Relaxed structures from a DFT study of the aqueous cleavage of the Si-C bond of Si(OH)3-CH3 (a cluster model of a low-k organosilicate) by water (helped by NH3); 3 further explicit waters

They can include metastable forms and fragments. Learned potentials proposed many of the starting structures.

The reactants' complex (1 C, 17 H, 1 N, 7 O and 1 Si atoms, singlet), relaxed in B3LYP-D4 in a continuum of water:
27
pbc="F F F"
O -1.807 0.871 0.381
Si -0.693 0.551 1.558
O 0.44 1.751 1.622
O 0.057 -0.881 1.227
C -1.575 0.459 3.173
O -1.079 -2.74 -0.391
N 2.342 -0.758 -0.113
O 1.516 2.249 -0.851
O -0.133 -1.598 -2.685
O -0.589 0.989 -2.08
H -1.463 0.921 -0.544
H 0.877 1.999 0.769
H -0.743 -2.072 0.261
H -2.136 1.387 3.371
H -2.29 -0.38 3.178
H -0.862 0.304 3.998
H -0.471 -2.062 -1.875
H -2.045 -2.675 -0.346
H 2.358 -1.393 -0.914
H 0.961 -0.848 0.73
H 3.186 -0.945 0.432
H 1.562 3.183 -1.103
H 2.426 0.193 -0.483
H -0.396 0.052 -2.357
H 0.81 -1.819 -2.726
H 0.792 1.863 -1.402
H -1.046 1.401 -2.829

The products' complex (1 C, 17 H, 1 N, 7 O and 1 Si atoms, singlet), relaxed in B3LYP-D4 in a continuum of water:
27
pbc="F F F"
O 2.014 -0.243 0.967
Si 1.388 1.295 0.781
O 2.74 2.253 0.899
O 0.485 1.683 2.105
C -1.526 -1.855 0.215
O 1.941 -2.429 -0.695
N 0.512 -0.585 -2.353
O 0.608 1.375 -0.595
O -2.209 1.219 1.961
O -1.993 1.676 -0.706
H 2.511 -0.421 1.779
H 2.596 3.209 0.956
H -0.482 1.471 2.087
H -1.99 -1.549 -0.733
H -1.095 -2.861 0.106
H -0.732 -1.144 0.476
H 1.976 -1.685 -0.047
H 1.33 -3.071 -0.303
H 0.559 0.245 -1.656
H 0.995 -1.393 -1.91
H -0.464 -0.832 -2.541
H 0.972 -0.346 -3.236
H -2.287 -1.865 1.009
H -2.428 0.282 2.077
H -2.255 1.372 0.981
H -2.18 2.596 -0.944
H -0.986 1.605 -0.68

An intermediate (1 C, 17 H, 1 N, 7 O and 1 Si atoms, singlet), relaxed in B3LYP-D4 in a continuum of water:
27
pbc="F F F"
O -0.591 1.17 0.856
Si 0.973 0.707 0.334
O 1.213 -0.711 -0.598
O 1.103 -0.341 1.801
C 2.467 1.749 0.82
O -0.357 -2.561 2.046
N -1.354 -1.34 -1.638
O -1.609 1.301 -2.612
O -2.375 -0.961 1.003
O 0.628 1.599 -1.198
H -1.001 1.815 0.262
H 1.472 -1.468 -0.051
H 1.016 0.156 2.626
H 3.356 1.104 0.927
H 2.707 2.552 0.107
H 2.297 2.212 1.807
H 0.221 -1.743 1.995
H -0.386 -2.795 2.986
H -1.561 -2.18 -2.185
H -1.592 -0.476 -2.171
H -0.342 -1.285 -1.395
H -1.422 1.508 -3.54
H -0.748 1.463 -2.124
H -1.801 -1.627 1.447
H -1.818 -0.147 1.024
H 1.391 1.637 -1.79
H -1.887 -1.337 -0.74
